Relaxed structures from a DFT study of these cases:
- the reaction Li* + F* + HCl(g) → LiCl* + HF(g) at a top Li atom (originally bonded to 5 F) on LiF(100)
- the reaction LiCl* → Li vacancy + LiCl(g) at a top Li atom (originally bonded to 5 F) on LiF(100)
- the reaction Li* + F* → Li vacancy + LiF(g) at a top Li atom (originally bonded to 5 F) on LiF(100)
- the reaction Li* + F* + HCl(g) → Li vacancy + LiCl(g) + HF(g) at a top Li atom (originally bonded to 5 F) on LiF(100)
- the etch reaction LiF(s) + HCl(g) → LiCl(g) + HF(g) of bulk LiF (Fm-3m)
- the reaction Li* + F* + SiCl4(g) → LiCl* + SiFCl3(g) at a top Li atom (originally bonded to 5 F) on LiF(100)
- the reaction Li* + F* + SiCl4(g) → Li vacancy + LiCl(g) + SiFCl3(g) at a top Li atom (originally bonded to 5 F) on LiF(100)
- a top Li atom (originally bonded to 5 F) carrying 1 Cl (the surface has 1 F fewer) on LiF(100)

They can include metastable forms and reference structures, such as a clean host or a free molecule. Learned potentials proposed many of the starting structures, and made any amorphous part.

A slab (1 Cl, 74 F and 75 Li atoms), relaxed in r2SCAN+rVV10 with the first 60 atoms held:
150
Lattice="11.5842 0 0 -5.4514 10.2214 0 0 0 27.5" pbc="T T F"
F 0 0 6
F 2.726 0.682 6
F 5.452 1.363 6
F 8.177 2.044 6
F -0.681 2.726 6
F 2.045 3.407 6
F 4.77 4.088 6
F 7.496 4.77 6
F -1.363 5.451 6
F 1.363 6.133 6
F 4.089 6.814 6
F 6.814 7.496 6
F -2.044 8.177 6
F 0.682 8.859 6
F 3.407 9.54 6
Li 7.155 0.34 6.057
Li 9.881 1.022 6.057
Li 1.022 1.703 6.057
Li 3.748 2.385 6.057
Li 6.473 3.066 6.057
Li 9.199 3.748 6.058
Li 0.341 4.429 6.057
Li 3.066 5.111 6.057
Li 5.792 5.792 6.057
Li -3.066 6.473 6.057
Li -0.341 7.155 6.058
Li 2.385 7.836 6.057
Li 5.111 8.518 6.057
Li -3.748 9.199 6.057
Li -1.022 9.881 6.058
Li 0 0 7.998
F 7.155 0.341 8.009
Li 2.725 0.681 7.998
F 9.881 1.022 8.008
Li 5.451 1.363 7.999
F 1.023 1.704 8.008
Li 8.177 2.044 7.998
F 3.748 2.385 8.009
Li -0.682 2.725 7.998
F 6.474 3.067 8.008
Li 2.044 3.407 7.998
F 9.2 3.748 8.008
Li 4.77 4.088 7.998
F 0.341 4.429 8.008
Li 7.495 4.77 7.998
F 3.067 5.111 8.009
Li -1.363 5.451 7.998
F 5.793 5.792 8.008
Li 1.363 6.133 7.998
F -3.066 6.474 8.008
Li 4.088 6.814 7.998
F -0.34 7.155 8.008
Li 6.814 7.495 7.998
F 2.385 7.837 8.009
Li -2.045 8.177 7.998
F 5.111 8.518 8.008
Li 0.681 8.858 7.998
F -3.747 9.199 8.008
Li 3.407 9.54 7.998
F -1.022 9.881 8.008
Li 7.158 0.341 9.994
F 2.724 0.683 9.986
Li 9.88 1.022 9.995
F 5.451 1.365 9.986
Li 1.022 1.703 9.993
F 8.179 2.043 9.986
Li 3.749 2.385 9.995
F -0.678 2.724 9.986
Li 6.472 3.066 9.994
F 2.049 3.414 9.996
Li 9.201 3.747 9.99
F 4.767 4.099 10.002
Li 0.341 4.43 9.995
F 7.489 4.774 9.995
Li 3.062 5.103 9.996
F -1.361 5.451 9.986
Li 5.799 5.788 9.996
F 1.374 6.135 10.001
Li -3.067 6.476 9.994
F 4.089 6.814 9.993
Li -0.34 7.153 9.994
F 6.804 7.493 10.002
Li 2.378 7.841 9.996
F -2.047 8.177 9.986
Li 5.116 8.526 9.996
F 0.688 8.854 9.995
Li -3.748 9.199 9.995
F 3.41 9.529 10.001
Li -1.023 9.882 9.99
F 6.129 10.214 9.996
Li 4.089 6.814 11.9
Li 0.004 0.007 11.992
F 7.15 0.34 11.964
Li 2.726 0.682 11.982
F 9.887 1.027 11.967
Li 5.451 1.361 11.979
F 1.023 1.704 11.97
Li 8.178 2.046 11.978
F 3.742 2.381 11.968
Li -0.681 2.726 11.982
F 6.478 3.067 11.965
Li 2.04 3.4 11.991
F 9.2 3.748 11.963
Li 4.769 4.088 12.017
F 0.34 4.422 11.967
Li 7.5 4.768 11.988
F 3.08 5.133 12.031
Li -1.364 5.45 11.978
F 5.768 5.807 12.03
Li 1.363 6.131 12.016
F -3.064 6.47 11.964
F -0.342 7.159 11.964
Li 6.815 7.498 12.016
F 2.41 7.821 12.029
Li -2.043 8.179 11.979
F 5.097 8.496 12.031
Li 0.677 8.861 11.988
F -3.747 9.207 11.968
Li 3.409 9.541 12.016
F -1.023 9.881 11.963
Li 7.157 0.365 13.923
Li 9.865 1.056 13.926
Li 1.023 1.703 13.934
Li 3.764 2.353 13.927
Li 6.472 3.042 13.924
Li 9.195 3.751 13.925
Li 0.305 4.428 13.927
Li -3.044 6.488 13.923
Li -0.362 7.142 13.923
Li -3.712 9.2 13.927
Li -1.018 9.878 13.925
F 0.022 0.034 13.991
F 2.738 0.675 13.978
F 5.458 1.346 13.972
F 8.17 2.062 13.972
F -0.693 2.732 13.977
F 2.024 3.373 13.992
F 4.784 4.02 13.959
F 7.52 4.758 13.985
Li 2.993 4.984 14.024
F -1.381 5.449 13.972
Li 5.912 5.722 14.021
F 1.295 6.113 13.958
F 6.882 7.516 13.959
Li 2.265 7.906 14.02
F -2.026 8.179 13.972
Li 5.185 8.645 14.024
F 0.659 8.872 13.985
F 3.394 9.61 13.958
Cl 4.089 6.815 15.062

A molecule (1 Cl and 1 Li atoms), relaxed in r2SCAN+rVV10:
2
pbc="F F F"
Li 0.533 0.851 0.15
Cl -0.533 -0.851 -0.15
